Relaxed structures from a DFT study of the etch step *In + *OH + HF(g) + NH3(g) → *In-F + H2O(g) + NH3(g) (HF turning OH into H2O, with NH3 as the proton's relay, with its F going to In) on amorphous InGaZnO4 with 6.9 OH per nm²

They can include metastable forms and reference structures, such as a clean host or a free molecule. Learned potentials proposed many of the starting structures, and made any amorphous part.

A slab (FGa12H18In12NO55Zn12), relaxed in r2SCAN+rVV10 with the first 49 atoms held:
111
Lattice="10.829 0 0 0.3179 10.7511 0 0 0 27.5" pbc="T T F"
H 6.159 1.301 6.038
H 9.985 6.903 6
O 6.706 1.677 6.732
H 1.831 8.44 6.737
O 10.09 6.826 6.95
O 8.868 9.608 7.05
H 6.772 5.285 7.134
O 2.513 8.651 7.381
H 3.297 10.146 7.561
Zn 3.717 7.121 7.902
Zn 6.086 3.032 8.03
O 6.423 4.947 7.963
O 2.601 5.678 8.016
In 7.698 0.346 8.124
Zn 0.766 6.134 8.088
Ga 9.493 8.29 8.071
O 3.888 10.652 8.162
O 5.386 7.717 8.442
O 4.489 2.702 9.114
O 0.259 7.92 9.051
O 1.716 3.176 9.243
Zn 1.709 9.127 9.236
Ga 4.83 9.322 9.173
O 7.258 2.042 9.269
In 2.622 1.39 9.402
H 9.552 5.044 9.396
O 10.501 5.272 9.447
O 6.345 10.305 9.376
O 8.415 7.617 9.45
In 3.377 4.463 9.578
In 6.727 6.307 9.645
O 9.246 10.389 9.787
O 0.994 0.127 9.881
O 3.435 8.629 10.243
In 5.629 1.426 10.6
O 8.09 4.944 10.619
O 4.987 5.459 10.582
Ga 10.218 0.599 10.681
O 9.913 2.411 10.734
Zn 8.079 2.971 10.749
In 10.23 7.105 10.838
In 7.68 9.351 10.783
In 0.573 3.853 10.89
O 3.678 0.929 11.12
O 2.184 5.177 11.183
Zn 4.381 7.154 11.381
O 6.287 7.765 11.385
O 6.467 2.804 11.964
Zn 2.419 8.977 11.968
O 0.567 8.504 11.88
O 6.589 0.077 11.967
O 1.536 2.365 12.122
O 10.4 5.541 12.216
Zn 5.666 4.571 12.299
Ga 8.677 4.98 12.432
O 8.77 8.322 12.436
O 9.966 0.347 12.522
Ga 2.894 1.191 12.859
O 3.299 7.315 12.906
Ga 7.123 7.545 13.086
Ga 10.279 9.341 13.076
O 8.919 3.312 13.203
O 7.183 5.716 13.219
In 2.3 5.43 13.28
O 3.045 10.105 13.326
In 10.761 2.179 13.464
In 6.541 1.259 13.593
O 4.245 4.591 13.661
O 4.459 1.639 13.848
Zn 4.098 8.614 14.146
O 6.001 8.478 14.197
O 1.643 1.342 14.455
O 0.981 4.06 14.551
Ga 4.716 3.223 14.763
O 1.324 6.58 14.849
O 10.822 9.622 14.817
O 7.438 0.027 15.044
O 6.592 2.94 15.003
Ga 8.391 3.338 15.001
Zn 1.898 10.301 15.179
H 1.863 7.267 15.295
O 9.721 2.095 15.43
O 8.387 7.9 15.406
O 9.102 4.895 15.62
Ga 7.049 9.173 15.553
Zn 9.232 0.3 15.735
O 2.919 8.692 15.739
Ga 0.214 5.33 15.777
In 1.596 2.572 16.102
Zn 10.304 8.407 16.208
O 3.666 3.151 16.293
Ga 8.494 6.401 16.488
H 3.38 8.784 16.579
O 10.307 6.678 16.949
O 1.44 0.677 17.008
H 4.169 2.672 17.024
O 6.173 9.038 17.144
O 0.933 4.244 17.218
O 9.952 10.012 17.341
H 0.669 0.448 17.543
O 7.108 6.3 17.638
H 6.037 9.885 17.582
H 6.703 7.186 17.68
H 0.38 4.217 18.004
H 9.281 9.929 18.024
F 5.07 2.266 18.174
H 4.254 4.946 18.183
H 5.896 5.168 18.255
H 5.159 3.399 18.458
N 5.1 4.633 18.649
H 5.02 4.858 19.633

A slab (FGa12H18In12NO55Zn12), relaxed in r2SCAN+rVV10 with the first 49 atoms held:
111
Lattice="10.829 0 0 0.3179 10.7511 0 0 0 27.5" pbc="T T F"
H 6.159 1.301 6.038
H 9.985 6.903 6
O 6.706 1.677 6.732
H 1.831 8.44 6.737
O 10.09 6.826 6.95
O 8.868 9.608 7.05
H 6.772 5.285 7.134
O 2.513 8.651 7.381
H 3.297 10.146 7.561
Zn 3.717 7.121 7.902
Zn 6.086 3.032 8.03
O 6.423 4.947 7.963
O 2.601 5.678 8.016
In 7.698 0.346 8.124
Zn 0.766 6.134 8.088
Ga 9.493 8.29 8.071
O 3.888 10.652 8.162
O 5.386 7.717 8.442
O 4.489 2.702 9.114
O 0.259 7.92 9.051
O 1.716 3.176 9.243
Zn 1.709 9.127 9.236
Ga 4.83 9.322 9.173
O 7.258 2.042 9.269
In 2.622 1.39 9.402
H 9.552 5.044 9.396
O 10.501 5.272 9.447
O 6.345 10.305 9.376
O 8.415 7.617 9.45
In 3.377 4.463 9.578
In 6.727 6.307 9.645
O 9.246 10.389 9.787
O 0.994 0.127 9.881
O 3.435 8.629 10.243
In 5.629 1.426 10.6
O 8.09 4.944 10.619
O 4.987 5.459 10.582
Ga 10.218 0.599 10.681
O 9.913 2.411 10.734
Zn 8.079 2.971 10.749
In 10.23 7.105 10.838
In 7.68 9.351 10.783
In 0.573 3.853 10.89
O 3.678 0.929 11.12
O 2.184 5.177 11.183
Zn 4.381 7.154 11.381
O 6.287 7.765 11.385
O 6.467 2.804 11.964
Zn 2.419 8.977 11.968
O 0.557 8.51 11.886
O 6.58 0.072 11.97
O 1.54 2.366 12.147
O 10.405 5.544 12.211
Zn 5.667 4.565 12.302
Ga 8.683 4.983 12.436
O 9.979 0.346 12.53
O 8.756 8.315 12.485
Ga 2.906 1.207 12.865
O 3.301 7.322 12.901
Ga 7.092 7.534 13.065
Ga 10.274 9.343 13.095
O 8.918 3.313 13.193
O 7.179 5.713 13.205
In 2.318 5.422 13.28
O 3.05 10.117 13.311
In 10.759 2.19 13.485
In 6.553 1.271 13.595
O 4.258 4.598 13.673
O 4.461 1.665 13.858
Zn 4.112 8.61 14.135
O 6.016 8.404 14.241
O 1.623 1.32 14.502
O 1.004 4.063 14.532
Ga 4.749 3.246 14.792
O 1.35 6.593 14.835
O 10.801 9.593 14.851
O 6.619 2.953 14.989
Ga 8.407 3.406 15.006
O 7.768 10.734 14.993
Zn 1.901 10.255 15.11
H 1.879 7.251 15.32
O 9.705 2.128 15.427
O 9.126 5.025 15.475
Ga 6.907 9.239 15.64
Zn 9.199 0.329 15.706
Ga 0.208 5.36 15.739
O 3.003 8.773 15.778
O 8.244 8.031 15.974
In 1.668 2.615 16.098
O 3.729 3.147 16.341
Zn 10.224 8.481 16.348
H 3.688 9.039 16.416
Ga 8.533 6.342 16.668
O 5.612 9.615 16.869
H 4.213 2.5 16.959
O 10.366 6.698 16.969
H 5.631 10.575 17.056
O 1.436 0.789 17.175
O 0.778 4.19 17.16
H 0.527 0.566 17.442
O 10.07 10.185 17.375
F 4.929 1.459 17.745
O 7.336 5.651 17.799
H 0.941 4.548 18.034
H 6.635 6.274 18.006
H 9.428 10.181 18.091
H 2.482 0.159 18.245
H 4.107 0.686 18.445
H 4.033 9.77 18.598
N 3.665 10.691 18.822
H 3.158 0.011 19.813

A slab (FGa12H13In12O54Zn12), relaxed in r2SCAN+rVV10 with the first 49 atoms held:
104
Lattice="10.829 0 0 0.3179 10.7511 0 0 0 27.5" pbc="T T F"
H 6.159 1.301 6.038
H 9.985 6.903 6
O 6.706 1.677 6.732
H 1.832 8.44 6.737
O 10.09 6.826 6.95
O 8.868 9.608 7.05
H 6.772 5.285 7.134
O 2.513 8.651 7.381
H 3.297 10.146 7.561
Zn 3.717 7.121 7.902
Zn 6.086 3.032 8.03
O 6.423 4.947 7.963
O 2.601 5.678 8.016
In 7.698 0.346 8.124
Zn 0.766 6.134 8.088
Ga 9.493 8.29 8.071
O 3.888 10.652 8.162
O 5.386 7.717 8.442
O 4.489 2.702 9.114
O 0.259 7.92 9.051
O 1.716 3.176 9.243
Zn 1.709 9.127 9.236
Ga 4.83 9.322 9.173
O 7.258 2.042 9.269
In 2.622 1.39 9.402
H 9.552 5.044 9.396
O 10.501 5.272 9.447
O 8.415 7.617 9.45
O 6.345 10.305 9.376
In 3.377 4.463 9.578
In 6.727 6.307 9.645
O 9.246 10.39 9.787
O 0.994 0.127 9.881
O 3.435 8.628 10.243
In 5.629 1.426 10.6
O 8.09 4.944 10.619
O 4.987 5.459 10.582
Ga 10.218 0.599 10.681
O 9.913 2.411 10.734
Zn 8.079 2.971 10.749
In 10.23 7.105 10.838
In 7.68 9.351 10.783
In 0.573 3.853 10.89
O 3.678 0.929 11.12
O 2.184 5.177 11.183
Zn 4.381 7.154 11.381
O 6.286 7.765 11.385
O 6.467 2.804 11.964
Zn 2.419 8.978 11.968
O 0.556 8.516 11.876
O 6.582 0.078 11.975
O 1.541 2.359 12.188
O 10.408 5.539 12.205
Zn 5.681 4.576 12.29
Ga 8.687 4.982 12.437
O 9.98 0.345 12.526
O 8.755 8.308 12.459
Ga 2.914 1.218 12.865
O 3.305 7.339 12.905
Ga 7.097 7.541 13.068
Ga 10.255 9.334 13.088
O 8.905 3.304 13.186
O 7.185 5.719 13.207
In 2.309 5.435 13.28
O 3.05 10.135 13.298
In 10.748 2.173 13.504
In 6.557 1.281 13.6
O 4.265 4.625 13.65
O 4.447 1.678 13.88
O 6.026 8.464 14.206
Zn 4.123 8.608 14.163
O 0.975 4.085 14.523
O 1.588 1.293 14.602
Ga 4.748 3.27 14.765
O 1.342 6.619 14.809
O 10.781 9.569 14.825
O 7.45 0.053 15.042
O 6.605 2.975 14.996
Ga 8.399 3.423 14.999
Zn 1.841 10.175 14.958
H 1.863 7.291 15.291
O 9.705 2.163 15.443
O 9.128 5.032 15.462
Ga 6.934 9.265 15.618
Ga 0.209 5.415 15.734
O 2.931 8.752 15.736
Zn 9.207 0.364 15.8
O 8.299 8.068 15.831
In 1.526 2.649 16.132
O 3.656 3.205 16.282
Zn 10.239 8.528 16.429
H 3.516 8.984 16.475
Ga 8.495 6.395 16.58
O 5.594 9.43 16.835
H 3.791 3.918 16.916
O 10.317 6.712 16.958
O 1.004 4.395 17.17
H 5.694 10.194 17.409
O 10.029 10.187 17.409
F 1.186 1.166 17.46
O 7.16 5.731 17.566
H 10.833 10.634 17.72
H 0.551 4.445 18.016
H 6.63 6.429 17.962

A slab (FGa12H13In12O54Zn12), relaxed in r2SCAN+rVV10 with the first 49 atoms held:
104
Lattice="10.829 0 0 0.3179 10.7511 0 0 0 27.5" pbc="T T F"
H 6.16 1.3 6.04
H 9.98 6.9 6
O 6.71 1.68 6.73
H 1.83 8.44 6.74
O 10.09 6.83 6.95
O 8.87 9.61 7.05
H 6.77 5.29 7.13
O 2.51 8.65 7.38
H 3.3 10.15 7.56
Zn 3.72 7.12 7.9
Zn 6.09 3.03 8.03
O 6.42 4.95 7.96
O 2.6 5.68 8.02
In 7.7 0.35 8.12
Zn 0.77 6.13 8.09
Ga 9.49 8.29 8.07
O 3.89 10.65 8.16
O 5.39 7.72 8.44
O 0.26 7.92 9.05
O 4.49 2.7 9.11
O 1.72 3.18 9.24
Zn 1.71 9.13 9.24
Ga 4.83 9.32 9.17
O 7.26 2.04 9.27
In 2.62 1.39 9.4
H 9.55 5.04 9.4
O 10.5 5.27 9.45
O 8.42 7.62 9.45
O 6.35 10.31 9.38
In 3.38 4.46 9.58
In 6.73 6.31 9.65
O 9.25 10.39 9.79
O 0.99 0.13 9.88
O 3.44 8.63 10.24
In 5.63 1.43 10.6
O 8.09 4.94 10.62
O 4.99 5.46 10.58
Ga 10.22 0.6 10.68
O 9.91 2.41 10.73
Zn 8.08 2.97 10.75
In 10.23 7.1 10.84
In 7.68 9.35 10.78
In 0.57 3.85 10.89
O 3.68 0.93 11.12
O 2.18 5.18 11.18
Zn 4.38 7.15 11.38
O 6.29 7.77 11.38
O 6.47 2.8 11.96
Zn 2.42 8.98 11.97
O 0.57 8.496 11.885
O 6.586 0.076 11.972
O 1.536 2.364 12.115
O 10.401 5.534 12.218
Zn 5.681 4.573 12.285
Ga 8.679 4.975 12.439
O 8.773 8.316 12.437
O 9.963 0.337 12.518
Ga 2.894 1.193 12.861
O 3.301 7.321 12.901
Ga 7.122 7.546 13.081
Ga 10.281 9.332 13.082
O 8.903 3.291 13.189
O 7.182 5.717 13.208
In 2.312 5.434 13.273
O 3.054 10.109 13.322
In 10.744 2.165 13.435
In 6.528 1.25 13.602
O 4.262 4.608 13.649
O 4.442 1.656 13.886
Zn 4.103 8.616 14.149
O 6.005 8.489 14.176
O 1.631 1.333 14.439
O 0.949 4.06 14.538
Ga 4.736 3.25 14.76
O 10.815 9.618 14.824
O 1.369 6.558 14.858
O 6.597 2.934 15.011
Ga 8.399 3.343 14.997
O 7.421 0.035 15.072
Zn 1.894 10.298 15.186
H 1.883 7.27 15.298
O 9.737 2.1 15.429
O 9.11 4.927 15.524
O 8.372 7.922 15.457
Ga 7.018 9.172 15.567
Zn 9.224 0.302 15.738
Ga 0.184 5.353 15.737
O 2.917 8.696 15.733
In 1.509 2.578 16.064
Zn 10.273 8.413 16.232
O 3.609 3.207 16.266
Ga 8.464 6.374 16.491
H 3.404 8.769 16.562
H 3.754 3.91 16.909
O 10.296 6.663 16.919
O 1.432 0.715 17.002
O 5.998 9.053 17.066
F 0.857 4.231 17.184
O 9.977 10.033 17.345
O 7.035 6.061 17.508
H 0.675 0.483 17.556
H 6.555 6.889 17.645
H 5.958 9.867 17.575
H 9.353 9.971 18.073

A slab (FGa12H13In12O54Zn12), relaxed in r2SCAN+rVV10 with the first 49 atoms held:
104
Lattice="10.829 0 0 0.3179 10.7511 0 0 0 27.5" pbc="T T F"
H 6.159 1.301 6.038
H 9.985 6.903 6
O 6.706 1.677 6.732
H 1.831 8.44 6.737
O 10.09 6.826 6.95
O 8.868 9.608 7.05
H 6.772 5.285 7.134
O 2.513 8.651 7.381
H 3.297 10.146 7.561
Zn 3.717 7.121 7.902
Zn 6.086 3.032 8.03
O 6.423 4.947 7.963
O 2.601 5.678 8.016
In 7.698 0.346 8.124
Zn 0.766 6.134 8.088
Ga 9.493 8.29 8.071
O 3.888 10.652 8.162
O 5.386 7.717 8.442
O 4.489 2.702 9.114
O 0.259 7.92 9.051
O 1.716 3.176 9.243
Zn 1.709 9.127 9.236
Ga 4.83 9.322 9.173
O 7.258 2.042 9.269
In 2.622 1.39 9.402
H 9.552 5.044 9.396
O 10.501 5.272 9.447
O 6.345 10.305 9.376
O 8.415 7.617 9.45
In 3.377 4.463 9.578
In 6.727 6.307 9.645
O 9.246 10.389 9.787
O 0.994 0.127 9.881
O 3.435 8.629 10.243
In 5.629 1.426 10.6
O 8.09 4.944 10.619
O 4.987 5.459 10.582
Ga 10.218 0.599 10.681
O 9.913 2.411 10.734
Zn 8.079 2.971 10.749
In 10.23 7.105 10.838
In 7.68 9.351 10.783
In 0.573 3.853 10.89
O 3.678 0.929 11.12
O 2.184 5.177 11.183
Zn 4.381 7.154 11.381
O 6.287 7.765 11.385
O 6.467 2.804 11.964
Zn 2.419 8.977 11.968
O 0.57 8.499 11.896
O 6.579 0.083 11.954
O 1.538 2.365 12.204
O 10.405 5.533 12.214
Zn 5.683 4.593 12.275
Ga 8.678 4.979 12.434
O 8.78 8.325 12.382
O 10.004 0.347 12.526
Ga 2.906 1.226 12.846
O 3.28 7.339 12.903
Ga 10.249 9.339 13.068
O 8.915 3.28 13.158
O 7.169 5.713 13.197
Ga 7.157 7.564 13.16
In 2.273 5.458 13.271
O 2.998 10.156 13.31
In 10.755 2.161 13.526
In 6.5 1.263 13.576
O 4.236 4.635 13.624
O 4.418 1.689 13.873
O 5.934 8.577 14.141
Zn 4.06 8.614 14.16
O 0.995 4.095 14.536
O 1.564 1.331 14.657
Ga 4.744 3.302 14.732
O 1.234 6.653 14.782
O 10.759 9.63 14.827
Ga 8.367 3.333 14.945
O 7.42 0.038 14.969
O 6.576 2.943 15.008
Zn 1.825 10.225 14.965
O 8.238 7.812 15.067
H 1.781 7.298 15.273
O 9.67 2.113 15.448
O 9.096 4.922 15.427
Ga 7.025 9.199 15.504
Ga 10.978 5.394 15.712
O 2.848 8.747 15.733
Zn 9.135 0.367 15.832
In 1.647 2.737 16.149
Zn 10.18 8.441 16.197
O 3.749 3.317 16.305
Ga 8.368 6.395 16.252
H 3.26 8.887 16.592
O 10.126 6.711 16.857
H 4.147 2.792 17.009
O 0.917 4.434 17.16
O 6.513 9.187 17.228
O 6.883 6.281 17.256
O 9.488 9.894 17.297
H 6.407 8.265 17.509
F 1.722 1.376 17.598
H 8.618 9.74 17.696
H 0.498 4.472 18.023
H 6.946 5.673 17.997
